Relaxed structures: amorphous La45Hf30Al18Zr7 oxide

A learned potential made each cell by melting and quenching, and DFT then relaxed it at 0 K.

A cell of the glass, with its volume free (Al7Hf11La17O64Zr3), relaxed in r2SCAN+rVV10:
102
Lattice="11.2304 0 0 0 11.2304 0 0 0 11.2304" pbc="T T T"
Zr 7.323 5.354 0.068
Hf 3.783 6.039 0.158
Hf 3.007 9.189 0.181
Hf 7.831 10.469 0.546
O 11.202 0.402 0.634
O 3.877 11.027 0.662
O 5.406 5.312 0.942
O 9.519 9.314 0.866
O 8.034 3.494 1.094
O 2.209 5.203 1.06
O 0.539 3.133 1.219
O 7.413 7.181 1.178
O 1.344 9.464 1.287
O 10.817 6.706 1.352
Zr 10.117 2.054 1.539
O 3.561 7.62 1.501
O 6.419 10.207 1.832
O 8.91 0.372 2.046
O 2.975 2.07 2.023
Hf 9.178 7.557 2.12
Zr 11.086 10.343 2.304
Hf 4.249 0.52 2.57
La 5.665 7.995 2.643
Hf 1.958 3.764 2.674
La 1.449 7.094 2.676
O 9.544 3.108 3.244
O 4.135 9.804 3.239
O 0.009 0.947 3.273
O 5.824 1.464 3.265
O 8.842 5.893 3.324
O 10.597 8.604 3.341
La 7.028 3.556 3.356
O 0.462 5.02 3.432
O 3.205 5.003 3.551
O 7.856 8.516 3.557
Al 10.037 4.721 3.81
O 1.404 10.245 3.921
La 7.512 10.912 3.937
O 3.315 0.831 4.347
Al 1.539 0.822 4.389
O 1.422 2.7 4.444
O 6.127 5.322 4.504
Al 2.929 9.492 4.485
O 2.414 7.816 4.728
O 5.355 8.052 5.171
O 7.539 2.211 5.266
La 10.077 1.868 5.352
La 4.005 5.967 5.397
La 7.669 6.904 5.369
O 9.668 4.436 5.528
O 9.295 10.717 5.549
La 11.037 9.165 5.728
O 6.171 10.69 5.809
Al 1.752 3.621 5.905
La 4.95 1.546 5.993
O 0.973 0.423 6.073
O 3.393 10.023 6.116
O 1.574 5.378 6.32
Al 5.092 9.396 6.328
O 9.965 7.066 6.42
O 3.351 3.42 6.482
O 0.389 3.116 6.902
Hf 10.89 5.273 6.98
O 7.395 5.654 7.34
La 7.691 3.326 7.494
O 7.185 8.432 7.528
La 8.004 10.767 7.622
O 9.373 1.571 7.668
O 4.75 6.914 7.705
O 1.109 9.224 7.705
Hf 2.095 11.023 7.687
O 6.41 1.291 7.943
O 3.475 1.273 7.959
O 5.27 4.043 7.968
O 4.886 9.794 8.097
Al 5.866 5.637 8.224
O 9.877 4.257 8.431
La 2.359 7.33 8.395
Hf 10.86 2.426 8.742
Hf 3.417 3.437 8.665
O 0.17 6.395 8.652
La 8.936 7.145 8.71
O 9.535 9.41 8.799
O 0.628 0.633 8.92
Hf 5.807 8.344 9.068
O 1.42 3.242 9.484
O 3.268 5.308 9.551
La 5.148 0.517 9.695
O 6.509 6.441 9.689
O 7.269 3.802 9.839
O 2.567 10.351 9.753
La 0.056 9.733 10.118
O 6.822 9.674 10.171
O 4.032 2.469 10.261
O 4.248 7.911 10.32
O 1.654 7.778 10.535
O 9.807 2.415 10.604
O 9.132 5.943 10.681
Al 8.035 2.594 10.79
La 0.178 5.295 10.815
O 7.386 0.981 10.857
La 2.013 1.511 11.141

A cell of the glass, with its volume free (Al7Hf12La17O64Zr2), relaxed in r2SCAN+rVV10:
102
Lattice="11.3031 0 0 0 11.3031 0 0 0 11.3031" pbc="T T T"
O 8.01 5.397 0.015
O 6.838 10.741 0.043
La 7.087 1.881 0.242
O 10.842 6.601 0.188
O 0.823 1.294 0.427
Al 3.312 6.334 0.597
O 5.068 6.299 0.56
O 4.695 0.961 0.722
Al 10.749 2.368 0.759
O 2.786 8.01 0.849
O 9.437 1.196 0.86
O 0.597 9.963 1.041
Hf 9.692 5.122 1.054
Hf 6.926 6.942 1.1
La 4.391 9.88 1.139
Hf 10.638 8.374 1.273
O 5.714 3.342 1.473
Al 1.106 0.179 1.846
O 2.416 5.484 1.79
O 8.895 7.044 1.804
O 2.67 2.745 1.912
O 11.254 3.663 1.932
O 6.436 8.661 2.054
La 7.921 10.604 2.233
O 2.743 0.016 2.443
Hf 4.33 1.876 2.447
O 8.626 3.961 2.353
Al 1.67 4.055 2.469
O 6.968 1.411 2.834
O 11.242 7.181 2.851
O 9.819 9.492 2.901
Hf 6.709 3.927 3.089
O 6.706 5.953 3.109
O 0.052 0.716 3.174
O 3.768 8.868 3.284
La 2.069 7.121 3.597
O 5.012 3.151 3.948
O 4.654 0.47 3.954
La 9.879 2.651 3.967
La 9.303 7.066 4.11
O 1.591 4.475 4.175
La 5.642 7.951 4.277
O 1.243 9.643 4.436
Hf 10.736 10.52 4.43
O 6.859 10.317 4.502
Zr 3.131 10.438 4.482
Hf 6.449 1.088 4.849
O 7.553 3.051 4.842
O 9.189 0.506 4.982
O 9.83 5.057 5.05
O 4.02 6.349 5.105
O 9.983 8.841 5.447
La 4.022 3.839 5.913
O 4.053 9.079 5.928
O 1.35 7.114 5.977
O 7.19 7.522 6.061
O 2.485 0.073 6.214
O 10.789 2.415 6.16
O 5.098 1.699 6.297
La 0.611 4.718 6.285
La 8.082 9.761 6.496
La 8.118 4.723 6.694
O 11.002 11.065 6.701
O 7.329 0.704 6.773
O 2.122 2.898 6.775
Hf 3.331 7.187 6.82
Hf 9.373 1.241 7.204
Hf 1.166 1.257 7.182
La 0.288 8.834 7.225
O 5.86 4.045 7.379
O 2.646 5.407 7.582
Al 6.522 7.51 7.738
O 8.328 2.789 7.786
Hf 6.272 2.134 7.95
O 4.929 6.911 8.01
La 4.021 10.548 7.994
O 10.263 4.897 8.227
O 2.512 8.517 8.173
O 9.31 8.604 8.248
O 6.493 9.231 8.263
O 7.521 6.219 8.396
O 10.79 1.826 8.684
O 1.874 0.48 8.883
O 8.807 11.216 8.862
O 4.961 1.046 9.036
Al 2.509 4.858 9.243
Al 10.81 3.537 9.262
O 1.209 3.767 9.538
La 9.458 6.815 9.559
O 0.358 8.83 9.737
O 6.677 3.046 9.765
O 3.856 3.909 9.801
La 5.829 5.135 9.75
Zr 7.737 9.708 9.937
O 2.665 6.338 10.217
Hf 2.212 8.393 10.197
La 10.889 11.071 10.237
O 3.476 9.911 10.307
La 3.084 1.876 10.465
O 7.209 7.85 10.614
O 10.116 3.605 10.908
O 9.348 9.375 11.275

A cell of the glass, with its volume free (Al7Hf11La17O64Zr3), relaxed in r2SCAN+rVV10:
102
Lattice="11.243 0 0 0 11.243 0 0 0 11.243" pbc="T T T"
O 1.354 0.091 0.157
La 2.125 4.283 0.276
Hf 10.857 1.111 0.409
O 6.098 5.946 0.365
Al 8.341 10.856 0.39
La 6.905 3.725 0.493
O 10.977 3.119 0.678
Hf 10.307 5.425 0.941
O 9.944 7.324 0.913
La 3.667 0.641 0.959
Hf 4.385 6.68 1.141
O 4.823 8.701 1.145
La 0.71 9.062 1.119
O 9.983 10.576 1.131
O 7.438 8.388 1.59
Al 6.286 9.729 1.551
O 5.421 2.144 1.848
O 2.55 7.677 1.825
O 3.831 4.76 1.887
O 0.764 5.124 2.063
O 7.742 10.942 2.147
O 0.033 0.954 2.587
O 7.943 2.997 2.566
O 2.39 10.436 2.561
O 5.21 10.686 2.624
O 2.659 2.027 2.75
O 9.207 5.189 2.748
Zr 3.827 9.079 3.043
Hf 6.9 1.302 3.109
La 8.802 7.506 3.228
O 10.821 8.86 3.158
La 10.877 3.233 3.317
Hf 4.13 3.275 3.304
O 4.551 7.019 3.313
Hf 9.804 10.758 3.291
La 2.148 6.222 3.716
Zr 1.672 0.54 4.055
O 6.008 3.206 4.114
O 8.86 1.073 4.204
Hf 7.748 4.294 4.208
O 6.874 6.075 4.29
O 3.439 4.569 4.602
O 2.254 8.462 4.642
O 8.762 9.488 4.59
O 0.676 4.802 4.837
O 5.007 8.965 4.782
O 6.272 0.878 4.947
Al 5.48 7.12 4.941
O 11.223 10.879 4.858
O 0.895 2.072 5.06
O 9.406 3.73 5.176
O 3.998 2.124 5.374
O 2.983 10.913 5.51
O 9.562 6.789 5.644
Al 5.78 2.411 5.787
La 11.209 8.764 5.849
La 6.95 10.089 5.838
O 6.698 7.706 6.246
Hf 3.422 8.911 6.232
O 6.829 3.76 6.347
Hf 10.627 5.089 6.321
O 4.179 6.985 6.326
La 9.947 1.327 6.419
La 2.275 3.541 6.382
Al 3.97 0.682 6.629
O 0.63 6.395 7.225
Zr 8.174 6.833 7.19
O 8.209 11.229 7.285
O 5.432 1.557 7.364
O 0.085 3.447 7.351
O 1.886 8.882 7.472
O 4.582 10.21 7.527
O 10.765 10.388 7.638
O 9.071 4.999 7.683
O 2.86 1.437 7.831
Al 7.46 3.984 8.002
O 8.545 2.573 8.261
O 3.54 4.174 8.345
O 9.135 8.068 8.349
O 6.938 5.693 8.468
La 4.776 6.154 8.583
Hf 4.309 2.428 9.033
Al 9.924 9.539 8.952
La 1.487 10.987 8.984
La 7.335 0.85 9.136
La 1.381 7.239 9.196
O 6.209 3.264 9.368
La 10.312 3.56 9.43
O 5.91 8.126 9.378
O 11.047 1.339 9.644
Hf 4.88 9.794 9.612
O 4.802 0.57 9.86
O 0.103 9.015 9.912
O 3.069 9.342 10.021
O 8.714 10.1 10.05
O 0.33 5.476 10.473
O 3.343 6.246 10.653
La 7.799 7.431 10.729
O 3.325 2.521 10.773
O 8.759 4.91 10.952
O 8.632 1.359 11.23
O 6.507 10.439 11.172

A cell of the glass, with its volume free (Al6Hf11La16O61Zr3), relaxed in r2SCAN+rVV10:
97
Lattice="11.0964 0 0 0 11.0964 0 0 0 11.0964" pbc="T T T"
O 8.85 4.614 0.21
Hf 10.721 3.736 0.319
Hf 6.277 8.345 0.259
O 2.047 9.271 0.473
O 8.121 7.493 0.567
La 5.391 0.591 0.652
Hf 1.1 7.396 0.795
O 5.696 3.615 0.899
O 1.254 2.899 1.222
O 0.307 5.525 1.346
Hf 7.752 3.095 1.38
O 9.665 2.475 1.614
O 10.572 8.497 1.551
O 3.04 5.052 1.74
O 5.271 7.53 1.791
O 6.312 9.863 1.858
O 0.572 0.02 2.119
O 3.772 0.626 2.224
O 8.86 10.469 2.235
O 6.78 1.591 2.393
La 9.022 6.264 2.384
La 5.26 5.264 2.623
Al 10.443 9.932 2.557
O 7.536 4.574 2.691
O 1.515 7.234 2.89
La 2.525 9.947 2.923
Hf 1.481 5.073 3.098
Al 6.091 8.602 3.124
La 0.235 1.984 3.441
Hf 7.625 0.211 3.52
O 7.038 7.16 3.544
O 10.693 4.362 3.579
O 2.388 3.578 4.12
O 4.703 9.196 4.111
O 10.854 9.36 4.159
La 3.94 1.76 4.346
O 9.136 1.026 4.547
O 1.952 0.494 4.586
O 4.047 6.324 4.636
O 7.183 9.583 4.594
O 5.066 3.815 4.735
O 9.828 6.761 4.775
Hf 0.645 7.614 4.786
O 6.133 0.847 5.113
Al 3.936 7.977 5.14
O 1.272 5.692 5.153
O 2.364 8.67 5.168
Hf 10.125 4.824 5.555
O 8.206 4.504 5.727
La 6.713 6.314 5.66
O 10.783 2.819 5.916
Hf 3.425 4.722 5.905
La 9.189 9.148 6.135
Hf 5.727 10.179 6.08
Al 9.657 1.459 6.177
O 4.982 8.242 6.53
La 6.543 3.008 6.588
O 0.218 8.304 6.648
La 1.524 10.415 6.72
O 4.06 0.008 6.838
O 3.281 2.835 6.835
O 10.319 0.006 6.894
O 5.088 5.215 6.988
O 7.767 7.541 7.164
O 8.454 1.957 7.302
O 10.431 5.245 7.535
O 7.099 10.123 7.515
O 2.506 5.5 7.584
La 0.915 3.303 8.021
O 1.646 1.094 8.389
Zr 3.686 1.387 8.357
La 0.853 6.96 8.461
O 5.628 1.938 8.571
La 4.364 6.927 8.625
Al 7.462 8.744 8.603
O 2.393 8.872 8.609
O 7.046 4.354 8.769
O 9.232 8.56 8.856
La 8.566 5.918 9.236
La 8.671 0.892 9.319
O 6.61 7.409 9.464
O 10.581 2.379 9.89
O 3.496 2.924 9.928
Zr 5.685 3.521 9.946
O 0.966 4.544 9.977
O 3.464 0.13 10.106
Al 3.069 9.478 10.117
O 4.599 5.263 10.205
O 4.652 8.842 10.328
O 7.473 9.807 10.282
O 10.768 7.329 10.449
O 2.394 6.664 10.499
O 10.328 10.706 10.496
O 7.205 2.045 10.734
Hf 2.789 4.651 10.905
Zr 9.459 8.959 10.861
La 1.158 0.794 10.969

A cell of the glass, with its volume free (Al7Hf11La17O62Zr2), relaxed in r2SCAN+rVV10:
99
Lattice="11.2137 0 0 0 11.2137 0 0 0 11.2137" pbc="T T T"
O 6.271 1.378 0.123
O 11.169 8.71 0.293
O 4.297 10.714 0.337
O 5.724 8.07 0.392
Hf 7.653 8.069 0.546
O 10.776 2.101 0.574
O 4.236 5.076 0.557
O 2.77 7.765 0.644
La 1.999 3.787 0.832
La 8.436 1.809 0.965
O 2.668 1.397 1.078
O 8.481 6.404 1.405
Hf 0.984 7.504 1.452
O 6.576 3.958 1.767
O 9.308 3.964 1.764
La 0.647 0.392 2.002
La 4.934 1.394 1.97
La 4.073 9.004 2.043
O 9.544 0.066 2.062
O 1.783 5.661 2.329
Al 7.908 5.019 2.446
Hf 4.907 5.136 2.429
O 7.638 8.872 2.456
O 1.75 9.309 2.599
O 1.023 2.732 2.812
O 3.945 3.473 2.888
O 7.301 1.088 3.208
Hf 10.625 3.76 3.37
O 6.608 5.967 3.379
O 4.049 6.809 3.369
O 0.171 7.441 3.388
Zr 8.316 10.481 3.392
O 4.694 10.861 3.441
O 8.885 4.853 4.054
Zr 2.072 6.238 4.267
La 9.162 7.271 4.253
O 9.976 9.606 4.312
O 1.048 0.139 4.399
Hf 0.772 9.293 4.47
O 0.625 4.741 4.62
O 10.088 2.48 4.734
La 2.481 2.742 4.684
La 7.593 2.707 4.984
La 5.852 7.602 5.096
O 7.459 9.652 5.18
Al 4.693 10.897 5.167
O 2.109 7.958 5.295
O 3.271 4.967 5.364
O 5.385 3.131 5.691
O 4.484 9.305 5.814
O 3.512 0.82 5.888
O 10.547 6.827 5.948
O 6.037 0.414 6.129
La 11.115 0.824 6.383
Al 4.626 4.577 6.421
O 0.575 9.767 6.531
O 8.604 0.932 6.562
La 10.508 4.535 6.642
Al 7.526 10.735 6.565
O 1.359 3.086 6.739
O 7.863 7.321 6.667
O 5.48 6.048 6.774
O 8.255 3.779 6.975
Hf 4.833 1.647 7.277
La 2.731 9.363 7.401
La 10.059 8.07 7.71
O 4.107 3.531 7.792
O 10.349 2.376 8.111
O 7.885 10.059 8.168
Hf 8.345 2.348 8.341
Hf 6.728 6.96 8.309
O 6.414 1.758 8.508
O 4.161 0.29 8.638
Hf 2.179 3.321 8.595
O 1.587 1.275 8.748
O 10.57 5.795 8.653
O 5.346 8.321 8.673
O 2.34 5.38 9.019
O 1.002 7.906 8.979
O 10.575 10.068 9.073
O 5.856 5.6 9.459
Al 0.868 6.225 9.466
Al 8.958 10.438 9.549
O 2.491 9.764 9.663
O 8.176 7.22 9.818
O 9.054 0.943 9.862
Hf 11.092 1.575 9.914
La 5.893 10.517 9.905
O 0.685 3.49 9.958
O 8.133 3.475 10.025
Al 0.748 9.443 10.095
O 3.399 2.612 10.152
La 3.979 6.913 10.155
La 5.649 3.527 10.326
Hf 2.847 0.504 10.38
La 9.487 5.202 10.743
O 8.036 9.848 10.907
O 0.882 11.192 10.86
O 0.524 5.994 11.202

A cell of the glass, with its volume free (Al7Hf11La17O64Zr3), relaxed in r2SCAN+rVV10:
102
Lattice="11.322 0 0 0 11.322 0 0 0 11.322" pbc="T T T"
O 6.898 3.749 0.4
O 2.098 9.858 0.387
O 0.028 4.989 0.486
O 10.777 8.098 0.504
O 1.11 2.499 0.571
O 2.869 5.196 0.814
O 8.633 6.754 0.812
O 9.198 10.381 0.756
Zr 4.767 3.862 0.983
La 10.511 1.197 1.106
O 6.85 8.878 1.092
La 2.753 0.777 1.162
O 5.605 5.771 1.555
Hf 0.73 9.203 1.725
O 6.586 0.314 1.805
Zr 8.909 8.562 1.887
Hf 1.237 4.152 1.985
O 3.085 3.151 2.17
O 0.682 11.174 2.214
O 4.031 10.089 2.398
La 7.883 5.012 2.492
Hf 6.042 9.858 2.638
O 9.139 2.458 2.669
La 3.783 6.956 2.702
O 5.474 2.986 2.835
O 1.679 7.91 2.76
O 10.513 8.917 3.126
O 10.325 4.87 3.22
O 0.521 2.656 3.272
O 8.497 7.083 3.424
O 7.923 9.648 3.514
Al 3.93 2.658 3.626
O 1.796 5.287 3.57
La 7.255 1.663 3.685
O 3.179 1.028 3.781
Al 10.26 3.234 3.817
O 5.628 8.198 3.884
Al 3.81 10.733 4.024
La 0.007 6.814 4.29
O 5.558 11.146 4.311
O 7.542 3.953 4.507
O 4.227 5.748 4.499
Hf 7.458 8.042 4.827
O 3.326 3.332 5.093
Al 2.658 5.009 5.173
O 3.302 9.558 5.171
La 10.294 10.111 5.403
La 1.462 2.008 5.485
O 10.197 2.717 5.53
O 8.191 0.255 5.668
O 7.024 6.349 5.9
O 0.337 8.516 5.89
O 6.348 2.129 6.143
O 2.368 6.507 6.12
Hf 6.218 0.027 6.221
O 1.146 4.229 6.174
La 4.589 7.241 6.245
O 8.861 8.499 6.163
Zr 6.694 4.135 6.281
O 10.372 5.999 6.475
O 6.239 9.288 6.476
Al 3.064 10.252 6.732
O 1.586 11.234 6.708
O 4.297 0.185 6.933
Hf 10.663 4.146 7.038
O 5.006 5.025 7.124
O 8.401 3.985 7.504
La 8.85 1.401 7.585
La 8.472 6.764 7.76
La 0.97 7.293 7.756
O 10.274 10.924 7.8
O 0.222 2.194 7.965
O 3.639 9.043 7.957
O 6.763 0.081 8.245
Hf 5.997 9.348 8.517
Hf 0.775 0.29 8.585
O 6.057 7.375 8.577
O 3.281 3.254 8.664
Al 4.606 4.386 8.676
O 6.072 3.336 8.831
La 4.564 1.355 8.995
O 10.729 4.743 9.002
O 1.143 9.445 9.033
O 10.276 7.421 9.205
O 2.017 5.958 9.479
O 2.579 0.292 9.616
O 7.667 9.191 9.656
La 1.281 3.683 9.831
Hf 7.661 3.647 9.934
La 10.076 9.609 9.925
O 8.466 1.841 10.037
O 8.316 5.56 9.959
Hf 2.992 9.504 9.989
O 4.967 10.29 10.054
O 11.119 0.36 10.338
O 4.686 5.193 10.25
Al 3.226 6.157 10.682
Hf 10.152 6.225 10.819
O 3.81 7.785 10.872
La 6.398 7.01 10.97
La 7.159 11.219 11.043
O 4.469 2.119 11.299
